Relaxed surfaces of AcSP (Pnma)

Miller indices refer to the conventional cell with roughly a = 5.9 Å, b = 5.8 Å, c = 17.9 Å. A slab's termination, or an adsorbate's site, needn't be the most stable one. Unless it was free, the lattice is the bulk crystal's, which may come from another functional.

A (001) slab (8 Ac, 8 P and 8 S atoms), relaxed in r2SCAN+rVV10:
24
Lattice="5.7912 0 0 0 5.9122 0 0 0 31.4318" pbc="T T F"
S 4.343 2.868 7.897
S 1.448 5.827 8.005
Ac 1.448 2.858 8.571
Ac 4.343 5.81 8.945
P 0.311 4.017 11.22
P 2.585 4.017 11.22
P 3.204 1.866 11.334
P 5.483 1.866 11.334
Ac 1.448 0.112 13.686
Ac 4.343 3.08 13.948
S 4.343 0.097 14.463
S 1.448 3.054 14.654
S 1.448 0.098 16.778
S 4.343 3.053 16.968
Ac 4.343 0.124 17.484
Ac 1.448 3.068 17.746
P 3.204 4.823 20.098
P 5.483 4.823 20.098
P 0.311 1.061 20.212
P 2.585 1.061 20.212
Ac 4.343 2.853 22.487
Ac 1.448 5.814 22.861
S 1.448 2.871 23.426
S 4.343 5.824 23.534

A (101) slab (16 Ac, 16 P and 16 S atoms), relaxed in r2SCAN+rVV10:
48
Lattice="5.7912 0 0 0 18.7123 0 0 0 25.7271" pbc="T T F"
S 1.448 12.897 8.081
S 4.343 3.584 8.231
Ac 4.343 13.536 8.255
Ac 1.448 4.258 8.421
S 4.343 10.708 8.906
Ac 1.448 9.971 9.032
S 1.448 1.442 9.106
P 3.203 7.088 9.064
P 5.483 7.088 9.064
P 3.218 16.519 9.062
P 5.469 16.519 9.062
Ac 4.343 0.718 9.227
Ac 1.448 14.306 10.838
Ac 4.343 5.035 11.063
P 0.312 7.878 11.059
P 2.583 7.878 11.059
S 4.343 13.6 11.135
P 0.308 17.148 11.109
P 2.588 17.148 11.109
S 1.448 4.344 11.299
S 1.448 11.377 11.679
S 4.343 2.095 11.854
Ac 4.343 10.598 11.956
Ac 1.448 1.335 12.153
Ac 4.343 15.509 13.574
Ac 1.448 6.246 13.771
S 1.448 14.749 13.873
S 4.343 5.467 14.048
S 4.343 12.5 14.428
S 1.448 3.245 14.592
P 3.203 18.409 14.618
P 5.483 18.409 14.618
P 3.208 8.966 14.669
P 5.479 8.966 14.669
Ac 1.448 11.809 14.664
Ac 4.343 2.539 14.889
Ac 1.448 16.126 16.5
S 4.343 15.403 16.621
P 0.322 0.325 16.665
P 2.573 0.325 16.665
Ac 4.343 6.873 16.695
P 0.308 9.756 16.664
P 2.588 9.756 16.664
S 1.448 6.136 16.821
Ac 4.343 12.586 17.306
Ac 1.448 3.308 17.472
S 1.448 13.26 17.496
S 4.343 3.947 17.646

A (100) slab (16 Ac, 16 P and 16 S atoms), relaxed in r2SCAN+rVV10:
48
Lattice="5.7912 0 0 0 17.7538 0 0 0 26.822" pbc="T T F"
P 3.211 8.874 7.99
P 5.476 8.874 7.99
Ac 1.448 11.476 8.786
S 1.448 14.653 8.778
S 4.343 12.29 8.906
S 4.343 3.124 8.959
Ac 4.343 6.24 9.015
S 1.448 5.463 9.118
Ac 4.343 15.121 9.119
Ac 1.448 2.622 9.316
P 0.306 8.922 10.127
P 2.589 8.922 10.127
P 3.207 0.044 10.842
P 5.48 0.044 10.842
Ac 4.343 11.226 11.749
S 1.448 12.065 11.775
S 4.343 14.363 11.901
Ac 1.448 15.076 11.852
S 4.343 5.684 11.972
Ac 1.448 6.51 11.97
Ac 4.343 2.666 12.099
S 1.448 3.371 12.1
P 0.308 17.705 12.995
P 2.587 17.705 12.995
P 3.204 8.828 13.827
P 5.483 8.828 13.827
Ac 1.448 11.543 14.723
S 4.343 12.248 14.722
S 1.448 14.56 14.85
S 1.448 5.486 14.921
Ac 4.343 15.387 14.852
S 4.343 3.188 15.047
Ac 4.343 6.199 14.97
Ac 1.448 2.349 15.073
P 0.311 8.921 15.98
P 2.585 8.921 15.98
P 3.202 0.045 16.695
P 5.485 0.045 16.695
Ac 4.343 11.499 17.506
Ac 1.448 6.244 17.703
S 4.343 14.34 17.704
Ac 1.448 15.117 17.807
S 1.448 3.413 17.916
S 1.448 12.001 17.863
Ac 4.343 2.599 18.036
S 4.343 5.777 18.044
P 0.315 17.751 18.832
P 2.58 17.751 18.832

A (001) slab (16 Ac, 16 P and 16 S atoms), relaxed in r2SCAN+rVV10 with the first 24 atoms held:
48
Lattice="5.7912 0 0 0 5.9122 0 0 0 49.1856" pbc="T T F"
S 1.448 0.106 16.777
S 4.343 3.062 16.968
Ac 4.343 0.132 17.484
Ac 1.448 3.077 17.747
P 3.205 4.835 20.107
P 5.482 4.835 20.107
P 0.31 1.077 20.202
P 2.586 1.077 20.202
Ac 4.343 2.835 22.562
Ac 1.448 5.781 22.824
S 1.448 2.85 23.34
S 4.343 5.807 23.532
S 4.343 2.851 25.654
S 1.448 5.806 25.845
Ac 1.448 2.825 26.361
Ac 4.343 5.791 26.624
P 0.31 4.033 28.984
P 2.586 4.033 28.984
P 3.205 1.879 29.079
P 5.482 1.879 29.079
Ac 1.448 0.121 31.439
Ac 4.343 3.088 31.701
S 4.343 0.106 32.217
S 1.448 3.062 32.409
S 4.343 2.868 7.897
S 1.448 5.827 8.005
Ac 1.448 2.858 8.571
Ac 4.343 5.81 8.945
P 0.311 4.017 11.22
P 2.585 4.017 11.22
P 3.204 1.866 11.334
P 5.483 1.866 11.334
Ac 1.448 0.112 13.686
Ac 4.343 3.08 13.948
S 4.343 0.097 14.463
S 1.448 3.054 14.654
S 1.448 0.098 34.532
S 4.343 3.053 34.722
Ac 4.343 0.124 35.238
Ac 1.448 3.068 35.5
P 3.204 4.823 37.851
P 5.483 4.823 37.851
P 0.311 1.061 37.966
P 2.585 1.061 37.966
Ac 4.343 2.853 40.24
Ac 1.448 5.814 40.615
S 1.448 2.871 41.18
S 4.343 5.824 41.288
